Relaxed structures from a DFT study of Ga on S's site in free-standing monolayer GaS

They can include metastable forms and reference structures, such as a clean host or a free molecule. Learned potentials proposed many of the starting structures, and made any amorphous part.

A slab (Ga73S71, charge -2, net moment 1 μB), relaxed in r2SCAN+rVV10:
144
Lattice="21.4627 0 0 -10.7314 18.5873 0 0 0 21" pbc="T T F"
S 3.554 2.075 7.749
S 7.147 2.068 7.709
S 10.736 2.066 7.701
S 14.328 2.064 7.715
S 17.918 2.052 7.744
S -1.76 5.141 7.748
S 16.126 5.147 7.72
S 1.782 5.161 7.723
S 5.361 5.159 7.695
S 8.949 5.159 7.693
S 12.539 5.157 7.702
S -3.565 8.245 7.717
S 14.325 8.25 7.702
S -0.002 8.26 7.713
S 3.574 8.266 7.687
S 7.158 8.258 7.679
S 10.744 8.255 7.685
S -5.363 11.355 7.702
S -1.795 11.362 7.701
S 1.781 11.363 7.693
S 5.36 11.362 7.671
S 8.948 11.359 7.679
S 12.527 11.357 7.694
S -7.16 14.463 7.709
S -3.59 14.465 7.706
S -0.011 14.463 7.697
S 3.569 14.461 7.691
S 7.148 14.458 7.685
S 10.733 14.465 7.694
S -8.962 17.572 7.749
S -5.385 17.567 7.723
S -1.802 17.562 7.706
S 1.782 17.559 7.699
S 5.364 17.557 7.71
S 8.941 17.564 7.723
S 0.039 2.046 7.773
Ga 5.362 9.295 8.748
Ga 8.947 9.292 8.75
Ga 7.152 12.396 8.747
Ga 3.546 0.02 8.828
Ga 7.131 0.008 8.789
Ga 10.724 0.001 8.774
Ga 5.336 3.092 8.796
Ga 8.937 3.092 8.773
Ga 12.537 3.088 8.777
Ga 16.144 3.076 8.809
Ga -3.534 6.166 8.812
Ga 0.016 6.185 8.825
Ga 3.558 6.187 8.775
Ga 7.143 6.187 8.76
Ga 10.742 6.188 8.763
Ga 14.341 6.178 8.78
Ga -5.347 9.285 8.779
Ga -1.782 9.289 8.785
Ga 1.786 9.289 8.773
Ga 12.533 9.29 8.763
Ga -7.151 12.401 8.774
Ga -3.581 12.398 8.775
Ga -0.006 12.394 8.769
Ga 3.575 12.393 8.756
Ga 10.734 12.407 8.76
Ga -8.953 15.52 8.797
Ga -5.383 15.507 8.789
Ga -1.801 15.497 8.775
Ga 1.783 15.494 8.767
Ga 5.368 15.495 8.771
Ga 8.941 15.511 8.773
Ga 3.583 18.585 8.783
Ga 7.17 18.58 8.823
Ga -1.731 3.064 8.91
Ga 21.444 0.008 8.962
Ga 1.777 3.114 8.968
Ga 7.124 0.012 11.227
Ga 10.718 0.001 11.211
Ga 5.317 3.092 11.23
Ga 8.936 3.092 11.209
Ga 12.537 3.086 11.213
Ga 16.171 3.061 11.245
Ga -3.506 6.148 11.248
Ga 3.572 6.218 11.207
Ga 7.146 6.189 11.196
Ga 10.744 6.188 11.199
Ga 14.348 6.174 11.217
Ga -5.345 9.284 11.215
Ga -1.787 9.299 11.222
Ga 1.791 9.298 11.211
Ga 5.369 9.306 11.183
Ga 8.949 9.291 11.185
Ga 12.534 9.288 11.199
Ga -7.152 12.402 11.21
Ga -3.583 12.403 11.212
Ga -0.007 12.398 11.205
Ga 3.574 12.393 11.194
Ga 7.145 12.384 11.182
Ga 10.734 12.404 11.196
Ga -8.962 15.539 11.23
Ga -5.39 15.51 11.227
Ga -1.803 15.498 11.212
Ga 1.779 15.492 11.204
Ga 5.362 15.485 11.209
Ga 8.921 15.483 11.205
Ga 3.572 18.584 11.22
Ga 3.514 0.039 11.267
Ga 0.011 6.198 11.27
Ga 7.154 18.576 11.268
Ga -1.404 2.867 11.357
Ga 21.304 0.256 11.452
Ga 1.491 3.105 11.459
S 17.918 2.042 12.313
S 3.57 2.094 12.313
S 7.162 2.077 12.292
S 10.733 2.066 12.281
S 14.309 2.058 12.291
S -1.75 5.14 12.313
S 16.12 5.15 12.3
S 5.374 5.182 12.28
S 8.951 5.168 12.269
S 12.531 5.16 12.277
S 1.84 5.299 12.347
S -3.57 8.263 12.293
S 0.001 8.308 12.301
S 3.605 8.308 12.274
S 7.161 8.267 12.256
S 10.738 8.259 12.265
S 14.317 8.254 12.277
S -5.365 11.358 12.282
S -1.795 11.378 12.285
S 1.787 11.376 12.273
S 5.364 11.361 12.264
S 8.941 11.352 12.255
S 12.52 11.352 12.269
S -7.161 14.448 12.291
S 7.127 14.412 12.273
S 10.72 14.444 12.28
S -3.586 14.465 12.286
S -0.01 14.463 12.278
S 3.561 14.45 12.272
S 8.85 17.445 12.344
S 5.323 17.529 12.299
S -8.974 17.554 12.312
S -5.38 17.563 12.302
S -1.8 17.559 12.285
S 1.768 17.551 12.283
Ga 0.122 1.994 13.329

A slab (Ga73S71, charge -2, net moment 1 μB), relaxed in HSE06:
144
Lattice="21.5908 0 0 -10.7954 18.6982 0 0 0 21" pbc="T T F"
S 10.796 2.072 7.933
S 8.991 5.191 7.932
S 12.601 5.191 7.932
S 7.192 8.307 7.932
S 10.796 8.311 7.921
S 14.399 8.307 7.932
S -5.392 11.43 7.933
S 5.393 11.43 7.932
S 8.997 11.433 7.932
S 12.595 11.433 7.932
S 3.571 2.074 8.037
S 7.189 2.074 7.958
S 14.402 2.074 7.958
S 18.021 2.074 8.038
S -1.782 5.172 8.038
S 1.782 5.171 8.037
S 5.379 5.183 7.973
S 16.212 5.183 7.974
S -3.591 8.305 7.958
S 0 8.29 8.004
S 3.591 8.306 7.957
S -1.797 11.423 7.954
S 1.797 11.423 7.954
S -3.601 14.548 7.955
S 0 14.543 7.951
S 3.601 14.548 7.954
S -7.197 14.552 7.958
S 7.198 14.552 7.958
S 10.796 14.565 7.973
S -9.007 17.686 8.038
S -5.415 17.67 8.004
S -1.804 17.66 7.955
S 1.805 17.66 7.955
S 5.415 17.67 8.004
S 9.007 17.686 8.038
S 0 2.078 8.279
Ga 7.19 0.004 9.037
Ga 10.796 0 9.011
Ga 14.402 0.004 9.038
Ga 8.992 3.111 9.001
Ga 12.599 3.111 9.002
Ga 7.182 6.224 9.006
Ga 10.796 6.23 8.988
Ga 14.409 6.224 9.007
Ga -5.39 9.349 9.002
Ga -1.799 9.341 9.037
Ga 1.799 9.341 9.037
Ga 5.391 9.349 9.001
Ga 8.994 9.351 8.988
Ga 12.598 9.351 8.989
Ga -7.194 12.472 9.002
Ga -3.598 12.466 9.011
Ga 0 12.463 9.017
Ga 3.599 12.466 9.01
Ga 7.194 12.472 9.001
Ga 10.796 12.483 9.006
Ga -5.405 15.586 9.038
Ga -1.801 15.583 9.017
Ga 1.802 15.583 9.017
Ga 5.405 15.586 9.038
Ga 3.574 0.015 9.118
Ga 18.017 0.014 9.118
Ga 5.374 3.099 9.055
Ga 16.217 3.099 9.055
Ga -3.572 6.221 9.056
Ga 0 6.204 9.117
Ga 3.572 6.221 9.054
Ga -8.993 15.611 9.056
Ga 8.993 15.611 9.055
Ga 1.841 3.14 9.32
Ga 19.751 3.14 9.32
Ga 10.795 18.651 9.32
Ga 10.795 6.233 11.448
Ga 8.997 9.349 11.448
Ga 12.595 9.349 11.449
Ga 7.206 0.003 11.499
Ga 10.796 -0.001 11.473
Ga 14.385 0.003 11.499
Ga 5.42 3.099 11.511
Ga 9.01 3.112 11.46
Ga 12.582 3.112 11.46
Ga 16.172 3.099 11.512
Ga 7.192 6.23 11.465
Ga 14.399 6.23 11.466
Ga -3.594 6.26 11.512
Ga 3.594 6.261 11.511
Ga -5.4 9.363 11.461
Ga -1.806 9.356 11.498
Ga 1.806 9.356 11.498
Ga 5.401 9.363 11.46
Ga -7.186 12.456 11.461
Ga -3.597 12.466 11.473
Ga 0 12.468 11.478
Ga 3.598 12.466 11.473
Ga 7.187 12.456 11.46
Ga 10.796 12.472 11.466
Ga -8.97 15.572 11.512
Ga -5.395 15.573 11.499
Ga -1.797 15.581 11.478
Ga 1.798 15.581 11.478
Ga 5.396 15.573 11.499
Ga 8.97 15.572 11.512
Ga 3.59 0.006 11.589
Ga 18.002 0.005 11.589
Ga 0 6.223 11.589
Ga 0 0.032 11.833
Ga -1.772 3.1 11.833
Ga 1.772 3.101 11.832
S 10.795 2.077 12.535
S 5.422 5.208 12.549
S 9.007 5.199 12.519
S 12.584 5.199 12.519
S 7.206 8.318 12.519
S 10.796 8.311 12.513
S 14.385 8.318 12.519
S -5.397 11.427 12.535
S -1.8 11.446 12.547
S 1.801 11.446 12.546
S 5.397 11.427 12.534
S 8.995 11.415 12.519
S 12.596 11.415 12.519
S -3.582 14.533 12.547
S 0 14.543 12.542
S 3.582 14.532 12.547
S -1.782 17.651 12.547
S 1.782 17.651 12.547
S 7.264 2.079 12.559
S 14.328 2.079 12.559
S 16.17 5.208 12.55
S -3.632 8.367 12.559
S 0 8.366 12.573
S 3.633 8.368 12.558
S -7.165 14.485 12.559
S 7.165 14.485 12.559
S 10.795 14.516 12.55
S -5.349 17.632 12.573
S 5.35 17.632 12.573
S 3.764 2.055 12.675
S 17.827 2.055 12.674
S -1.862 5.348 12.674
S 1.863 5.349 12.673
S -8.894 17.528 12.674
S 8.894 17.528 12.674
Ga 0.001 2.078 13.079

A slab (Ga73S71, charge -2, net moment 1 μB), relaxed in HSE06:
144
Lattice="21.5908 0 0 -10.7954 18.6982 0 0 0 21" pbc="T T F"
S 7.201 8.307 7.648
S 5.392 11.43 7.638
S 9.001 11.426 7.649
S 0.039 2.056 7.734
S 3.576 2.087 7.717
S 7.191 2.08 7.676
S 10.8 2.078 7.667
S 14.411 2.076 7.68
S 18.023 2.064 7.71
S -1.772 5.174 7.712
S 1.793 5.195 7.687
S 5.393 5.19 7.663
S 9.002 5.19 7.661
S 12.612 5.188 7.669
S 16.221 5.178 7.688
S -3.588 8.296 7.682
S -0.002 8.313 7.677
S 3.596 8.318 7.653
S 10.807 8.304 7.655
S 14.408 8.299 7.67
S -5.396 11.423 7.668
S -1.806 11.431 7.666
S 1.791 11.432 7.659
S 12.601 11.424 7.662
S -7.203 14.548 7.676
S -0.011 14.549 7.663
S 3.589 14.547 7.658
S 7.189 14.542 7.653
S 10.797 14.549 7.664
S -3.61 14.551 7.672
S -9.016 17.675 7.718
S -5.416 17.67 7.689
S -1.812 17.666 7.672
S 1.792 17.663 7.665
S 5.394 17.66 7.676
S 8.991 17.665 7.687
Ga 7.175 0.007 8.747
Ga 10.788 0.001 8.732
Ga 8.99 3.11 8.732
Ga 12.611 3.106 8.736
Ga 3.579 6.226 8.732
Ga 7.186 6.224 8.72
Ga 10.805 6.225 8.723
Ga 14.425 6.215 8.739
Ga -5.381 9.34 8.737
Ga -1.794 9.346 8.741
Ga 1.796 9.346 8.73
Ga 9 9.347 8.711
Ga 12.607 9.345 8.724
Ga 5.394 9.351 8.708
Ga -7.195 12.474 8.733
Ga -3.603 12.471 8.733
Ga -0.007 12.468 8.726
Ga 3.596 12.467 8.715
Ga 7.193 12.468 8.708
Ga 10.797 12.48 8.721
Ga -5.414 15.598 8.747
Ga -1.811 15.589 8.733
Ga 1.793 15.586 8.726
Ga 5.398 15.586 8.729
Ga 8.992 15.602 8.731
Ga 3.603 18.695 8.74
Ga 3.568 0.019 8.787
Ga 5.369 3.111 8.756
Ga 16.238 3.094 8.767
Ga -3.556 6.205 8.769
Ga 0.015 6.224 8.781
Ga -9.006 15.611 8.756
Ga 7.211 18.69 8.78
Ga 21.568 0.008 8.921
Ga -1.739 3.081 8.866
Ga 1.784 3.133 8.924
Ga 3.537 0.038 11.25
Ga 7.169 0.011 11.209
Ga 10.783 0.001 11.193
Ga 5.351 3.109 11.213
Ga 8.99 3.11 11.192
Ga 12.611 3.105 11.195
Ga 16.263 3.078 11.227
Ga -3.529 6.188 11.229
Ga 0.01 6.238 11.25
Ga 7.189 6.227 11.18
Ga 10.807 6.225 11.183
Ga 14.432 6.211 11.199
Ga 3.594 6.258 11.188
Ga -5.379 9.341 11.197
Ga 9.002 9.347 11.171
Ga 12.608 9.344 11.183
Ga -1.799 9.356 11.202
Ga 1.801 9.355 11.192
Ga 5.401 9.363 11.166
Ga -7.195 12.475 11.193
Ga -3.605 12.476 11.194
Ga -0.007 12.472 11.187
Ga 3.595 12.467 11.177
Ga 7.187 12.457 11.166
Ga 10.797 12.477 11.181
Ga -9.014 15.629 11.214
Ga -5.421 15.601 11.209
Ga -1.814 15.59 11.193
Ga 1.789 15.584 11.187
Ga 5.392 15.577 11.191
Ga 8.972 15.574 11.188
Ga 3.591 18.694 11.201
Ga 7.194 18.686 11.248
Ga -1.414 2.888 11.344
Ga 21.429 0.254 11.443
Ga 1.504 3.128 11.448
S 9.004 5.198 12.244
S 7.203 8.317 12.232
S 10.801 8.307 12.241
S 3.625 8.36 12.248
S 1.796 11.445 12.247
S 5.395 11.429 12.24
S 8.994 11.419 12.232
S 12.595 11.419 12.245
S 3.581 14.536 12.246
S 7.167 14.496 12.248
S 3.599 2.103 12.29
S 7.207 2.088 12.265
S 10.797 2.078 12.255
S 14.391 2.07 12.264
S 18.016 2.05 12.286
S -1.762 5.181 12.287
S 5.406 5.213 12.254
S 12.605 5.191 12.251
S 16.215 5.181 12.271
S 1.85 5.34 12.324
S -3.593 8.315 12.265
S 14.402 8.303 12.252
S 0.001 8.361 12.272
S -5.397 11.425 12.256
S -1.806 11.447 12.258
S -7.202 14.532 12.266
S -0.011 14.549 12.252
S 10.783 14.529 12.254
S -3.607 14.55 12.259
S 8.894 17.544 12.321
S 5.352 17.633 12.271
S -9.021 17.653 12.287
S -5.408 17.666 12.275
S -1.809 17.663 12.259
S 1.778 17.655 12.257
Ga 0.126 2.002 13.362

A slab (Ga73S71, charge +2, net moment 1 μB), relaxed in HSE06:
144
Lattice="21.5908 0 0 -10.7954 18.6982 0 0 0 21" pbc="T T F"
S 3.69 2.042 8.134
S 17.901 2.043 8.134
S -1.825 5.287 8.111
S 1.825 5.287 8.113
S 7.235 2.068 8.209
S 10.795 2.071 8.219
S 14.356 2.068 8.209
S 5.413 5.2 8.227
S 9.004 5.197 8.216
S 12.586 5.197 8.215
S 16.177 5.2 8.227
S -3.618 8.346 8.204
S 0 8.322 8.23
S 3.618 8.346 8.205
S 7.205 8.32 8.22
S 10.795 8.317 8.225
S 14.385 8.321 8.22
S -5.405 11.439 8.233
S -1.801 11.435 8.226
S 1.801 11.435 8.226
S 5.405 11.439 8.234
S 8.998 11.431 8.239
S 12.592 11.431 8.239
S -7.197 14.542 8.246
S -3.6 14.544 8.239
S 0 14.542 8.234
S 3.601 14.544 8.239
S 7.197 14.542 8.247
S -1.795 17.651 8.232
S 1.796 17.651 8.232
S 10.795 14.542 8.261
S -8.963 17.642 8.264
S 8.964 17.643 8.264
S -5.394 17.654 8.259
S 5.395 17.655 8.26
S 0 2.162 8.691
Ga 2.116 3.304 9.183
Ga 19.472 3.307 9.183
Ga 10.796 18.576 9.199
Ga 3.644 0.018 9.316
Ga 7.226 0.002 9.302
Ga 10.796 -0.001 9.298
Ga 14.365 0.002 9.303
Ga 17.948 0.018 9.318
Ga 5.475 3.12 9.273
Ga 9.02 3.126 9.289
Ga 12.571 3.126 9.289
Ga 16.115 3.12 9.273
Ga 0 6.246 9.251
Ga 7.226 6.25 9.286
Ga 10.795 6.241 9.29
Ga -3.636 6.294 9.267
Ga 3.636 6.293 9.267
Ga 14.364 6.25 9.286
Ga 9.002 9.347 9.299
Ga 12.588 9.347 9.299
Ga -1.814 9.367 9.287
Ga 1.814 9.368 9.287
Ga 5.419 9.365 9.294
Ga 16.172 9.365 9.294
Ga 10.795 12.439 9.316
Ga -3.598 12.465 9.303
Ga 0 12.468 9.299
Ga 3.599 12.465 9.304
Ga 7.199 12.453 9.311
Ga 14.392 12.452 9.311
Ga 8.984 15.52 9.334
Ga 12.607 15.519 9.334
Ga -5.386 15.564 9.317
Ga -1.794 15.576 9.305
Ga 1.795 15.576 9.305
Ga 5.387 15.564 9.318
Ga 0.001 2.099 11.136
Ga 5.489 3.119 11.748
Ga 16.102 3.12 11.748
Ga 2.186 3.26 11.673
Ga 19.406 3.26 11.674
Ga 0.001 6.202 11.72
Ga 7.225 6.247 11.749
Ga 14.365 6.247 11.748
Ga 3.628 6.271 11.74
Ga 17.963 6.27 11.74
Ga -1.809 9.348 11.748
Ga 1.809 9.349 11.748
Ga 3.633 0.01 11.779
Ga 7.226 0 11.765
Ga 14.365 0 11.765
Ga 17.959 0.01 11.78
Ga 9.022 3.126 11.753
Ga 12.569 3.126 11.753
Ga 10.795 6.239 11.755
Ga 9 9.34 11.764
Ga 12.59 9.34 11.764
Ga 5.412 9.351 11.759
Ga 16.179 9.351 11.758
Ga 7.192 12.438 11.776
Ga 10.795 12.427 11.782
Ga 14.399 12.438 11.776
Ga -3.593 12.455 11.767
Ga 0 12.458 11.762
Ga 3.593 12.455 11.768
Ga 8.972 15.49 11.802
Ga 12.62 15.489 11.802
Ga -5.381 15.56 11.777
Ga -1.792 15.572 11.768
Ga 1.793 15.572 11.768
Ga 5.381 15.561 11.778
Ga 10.796 18.296 11.781
Ga 0 18.696 11.763
S 7.238 2.075 12.838
S 10.796 2.076 12.83
S 14.353 2.076 12.838
S -1.814 5.193 12.824
S 1.814 5.193 12.825
S 5.408 5.196 12.794
S 9.001 5.196 12.825
S 12.589 5.196 12.825
S 16.183 5.196 12.793
S -3.605 8.314 12.827
S 0 8.269 12.778
S 3.605 8.314 12.827
S 7.2 8.307 12.831
S 10.795 8.307 12.832
S 14.391 8.308 12.831
S -5.393 11.416 12.838
S -1.794 11.41 12.829
S 1.794 11.41 12.829
S 5.393 11.417 12.838
S 8.993 11.413 12.845
S 12.598 11.413 12.845
S -3.59 14.532 12.841
S 0 14.531 12.835
S 3.59 14.532 12.842
S -5.389 17.657 12.827
S -1.793 17.652 12.835
S 1.794 17.652 12.836
S 5.39 17.657 12.827
S 3.687 2.075 12.878
S 17.904 2.076 12.878
S -7.175 14.518 12.865
S 7.176 14.518 12.866
S 10.796 14.518 12.866
S -8.958 17.626 12.887
S 8.959 17.627 12.889

A slab (Ga73S71, charge +1, net moment 2 μB), relaxed in HSE06:
144
Lattice="21.5908 0 0 -10.7954 18.6982 0 0 0 21" pbc="T T F"
S 3.63 2.064 8.174
S 7.208 2.075 8.183
S 10.796 2.075 8.18
S 14.384 2.075 8.183
S 17.962 2.064 8.174
S -1.802 5.228 8.174
S 1.804 5.228 8.174
S 5.4 5.195 8.196
S 8.999 5.194 8.176
S 12.594 5.194 8.176
S 16.192 5.195 8.197
S -3.601 8.321 8.183
S 0.001 8.311 8.21
S 3.602 8.321 8.182
S 7.199 8.312 8.175
S 10.796 8.31 8.172
S 14.394 8.312 8.176
S -5.394 11.428 8.18
S -1.798 11.428 8.19
S 1.799 11.428 8.189
S 5.396 11.428 8.179
S 8.996 11.425 8.175
S 12.596 11.425 8.176
S -7.189 14.535 8.183
S -3.597 14.544 8.189
S 0.001 14.543 8.188
S 3.598 14.544 8.189
S 7.19 14.535 8.182
S 10.796 14.541 8.196
S -8.968 17.639 8.174
S 8.97 17.639 8.174
S -5.397 17.659 8.211
S -1.798 17.658 8.189
S 1.8 17.658 8.189
S 5.398 17.659 8.21
S 0.001 2.078 8.39
Ga 9.007 3.121 9.246
Ga 12.585 3.121 9.246
Ga 1.898 3.173 9.213
Ga 19.694 3.173 9.213
Ga 7.212 6.241 9.247
Ga 10.796 6.237 9.242
Ga 14.38 6.241 9.247
Ga 9 9.347 9.241
Ga 12.592 9.347 9.242
Ga 5.408 9.356 9.246
Ga 16.184 9.356 9.247
Ga 10.796 12.449 9.247
Ga 7.197 12.454 9.246
Ga 14.396 12.454 9.247
Ga 10.796 18.585 9.213
Ga 7.211 0.003 9.26
Ga 10.796 0.001 9.254
Ga 14.381 0.003 9.26
Ga 5.43 3.119 9.256
Ga 16.162 3.119 9.256
Ga 0.001 6.242 9.266
Ga 3.618 6.259 9.256
Ga 17.975 6.259 9.256
Ga -1.807 9.359 9.26
Ga 1.809 9.359 9.26
Ga -3.598 12.465 9.254
Ga 0.001 12.469 9.256
Ga 3.6 12.465 9.253
Ga -5.393 15.569 9.26
Ga -1.796 15.58 9.256
Ga 1.797 15.58 9.256
Ga 5.394 15.569 9.26
Ga 8.983 15.553 9.256
Ga 12.609 15.553 9.256
Ga -7.189 18.694 9.266
Ga 7.19 18.694 9.265
Ga 7.213 0.001 11.721
Ga 10.796 0 11.717
Ga 14.379 0.001 11.721
Ga 5.474 3.124 11.722
Ga 9.017 3.123 11.709
Ga 12.575 3.123 11.709
Ga 16.119 3.124 11.722
Ga 2.128 3.306 11.678
Ga 19.465 3.305 11.678
Ga 0.001 6.237 11.73
Ga 7.22 6.246 11.708
Ga 10.796 6.239 11.705
Ga 14.372 6.246 11.709
Ga 3.644 6.294 11.722
Ga 17.949 6.294 11.722
Ga 9.002 9.346 11.704
Ga 12.59 9.346 11.705
Ga -1.807 9.362 11.721
Ga 1.809 9.362 11.721
Ga 5.415 9.363 11.708
Ga 16.178 9.363 11.709
Ga 7.194 12.445 11.708
Ga 10.796 12.44 11.708
Ga 14.399 12.445 11.709
Ga -3.598 12.466 11.717
Ga 0.001 12.47 11.718
Ga 3.599 12.466 11.716
Ga 8.966 15.513 11.722
Ga 12.627 15.513 11.722
Ga -5.39 15.568 11.721
Ga -1.795 15.58 11.718
Ga 1.796 15.58 11.718
Ga 5.392 15.567 11.721
Ga 10.796 18.32 11.678
Ga -7.192 18.696 11.73
Ga 7.194 18.696 11.73
Ga 0.001 2.078 12.03
S 3.681 2.08 12.828
S 7.238 2.077 12.797
S 10.796 2.078 12.784
S 14.355 2.076 12.797
S 17.912 2.079 12.827
S 5.418 5.205 12.776
S 9.005 5.198 12.777
S 12.587 5.197 12.778
S 16.175 5.205 12.777
S -1.841 5.263 12.827
S 1.843 5.264 12.827
S -3.617 8.346 12.797
S 0.001 8.313 12.778
S 3.619 8.346 12.797
S 7.205 8.316 12.777
S 10.796 8.31 12.774
S 14.388 8.315 12.778
S -5.397 11.427 12.784
S -1.797 11.432 12.787
S 1.799 11.432 12.787
S 5.399 11.427 12.783
S 8.996 11.418 12.777
S 12.596 11.418 12.778
S -7.175 14.509 12.797
S -3.593 14.541 12.787
S 0.001 14.543 12.787
S 3.594 14.541 12.787
S 7.177 14.509 12.797
S 10.796 14.521 12.777
S -8.957 17.588 12.828
S 8.958 17.587 12.827
S -5.394 17.658 12.778
S -1.794 17.656 12.787
S 1.796 17.656 12.787
S 5.396 17.658 12.778

A slab (Ga73S71, charge +1, net moment 2 μB), relaxed in HSE06:
144
Lattice="21.5908 0 0 -10.7954 18.6982 0 0 0 21" pbc="T T F"
S 3.655 2.05 8.137
S 17.939 2.051 8.14
S -1.803 5.253 8.14
S 1.806 5.252 8.139
S -8.945 17.624 8.138
S 8.949 17.624 8.139
S 7.22 2.072 8.181
S 10.798 2.073 8.185
S 14.376 2.073 8.182
S 5.399 5.192 8.211
S 9.001 5.193 8.18
S 12.595 5.193 8.181
S 16.196 5.192 8.212
S -3.603 8.328 8.182
S 0.002 8.307 8.226
S 3.607 8.328 8.183
S 7.2 8.311 8.18
S 10.798 8.309 8.179
S 14.395 8.311 8.181
S -5.393 11.427 8.185
S -1.795 11.427 8.192
S 1.8 11.428 8.192
S 5.397 11.427 8.186
S 8.997 11.423 8.18
S 12.598 11.423 8.18
S -7.181 14.526 8.181
S -3.593 14.542 8.191
S 0.002 14.541 8.192
S 3.598 14.542 8.192
S 7.186 14.526 8.183
S 10.797 14.543 8.211
S -5.398 17.659 8.224
S -1.796 17.655 8.191
S 1.8 17.655 8.192
S 5.402 17.659 8.226
S 0.004 2.075 8.848
Ga 2.058 3.263 9.246
Ga 19.543 3.26 9.244
Ga 10.797 6.235 9.248
Ga 9.002 9.346 9.248
Ga 12.594 9.346 9.248
Ga 10.798 18.402 9.246
Ga 3.6 -0.001 9.273
Ga 7.217 0.002 9.264
Ga 14.378 0.002 9.266
Ga 17.994 -0.001 9.274
Ga 5.443 3.106 9.258
Ga 9.012 3.121 9.253
Ga 12.584 3.12 9.253
Ga 16.151 3.107 9.26
Ga 0.002 6.231 9.274
Ga 7.216 6.241 9.252
Ga 14.379 6.241 9.253
Ga -3.612 6.273 9.26
Ga 3.614 6.272 9.258
Ga -1.809 9.361 9.266
Ga 1.813 9.361 9.266
Ga 5.411 9.356 9.254
Ga 16.184 9.356 9.253
Ga 7.197 12.45 9.254
Ga 10.798 12.445 9.253
Ga 14.398 12.45 9.253
Ga -3.596 12.465 9.258
Ga 0.002 12.467 9.261
Ga 3.6 12.464 9.259
Ga -8.965 15.548 9.258
Ga 8.97 15.549 9.258
Ga -5.39 15.563 9.264
Ga -1.794 15.579 9.26
Ga 1.798 15.579 9.261
Ga 5.394 15.563 9.266
Ga 0.002 18.696 9.258
Ga 0.001 2.076 11.402
Ga 3.589 0.005 11.744
Ga 7.217 0.002 11.724
Ga 14.378 0.002 11.726
Ga 18.004 0.005 11.746
Ga 5.462 3.11 11.729
Ga 9.016 3.122 11.715
Ga 12.578 3.122 11.716
Ga 16.132 3.111 11.731
Ga 2.14 3.31 11.721
Ga 19.453 3.311 11.72
Ga 0.002 6.22 11.746
Ga 7.221 6.244 11.713
Ga 10.797 6.236 11.711
Ga 14.374 6.244 11.714
Ga -3.625 6.288 11.731
Ga 3.626 6.287 11.729
Ga 9.003 9.345 11.711
Ga 12.592 9.345 11.711
Ga -1.809 9.361 11.726
Ga 1.813 9.362 11.726
Ga 5.415 9.36 11.716
Ga 16.18 9.36 11.716
Ga 7.196 12.445 11.716
Ga 10.797 12.439 11.713
Ga 14.399 12.445 11.715
Ga -3.596 12.464 11.721
Ga 0.002 12.468 11.723
Ga 3.6 12.464 11.723
Ga -8.959 15.529 11.728
Ga 8.963 15.53 11.728
Ga -5.39 15.563 11.724
Ga -1.794 15.578 11.722
Ga 1.798 15.578 11.723
Ga 5.393 15.563 11.726
Ga 10.798 18.306 11.721
Ga 0.002 18.696 11.721
S 7.238 2.075 12.801
S 10.797 2.076 12.787
S 14.357 2.075 12.803
S 5.412 5.2 12.767
S 9.005 5.196 12.784
S 12.59 5.196 12.784
S 16.181 5.201 12.77
S -3.615 8.344 12.803
S 0.002 8.309 12.772
S 3.619 8.343 12.803
S 7.206 8.313 12.784
S 10.798 8.309 12.78
S 14.389 8.313 12.784
S -5.396 11.426 12.787
S -1.796 11.431 12.792
S 1.8 11.431 12.793
S 5.4 11.425 12.789
S 8.998 11.418 12.784
S 12.597 11.418 12.783
S -7.174 14.509 12.801
S -3.591 14.54 12.791
S 0.002 14.542 12.79
S 3.595 14.54 12.793
S 7.179 14.509 12.803
S 10.797 14.527 12.767
S -5.395 17.658 12.769
S -1.793 17.654 12.791
S 1.797 17.654 12.792
S 5.399 17.658 12.772
S 3.683 2.071 12.862
S 17.912 2.072 12.863
S -1.835 5.266 12.863
S 1.837 5.265 12.862
S -8.948 17.589 12.862
S 8.953 17.59 12.862
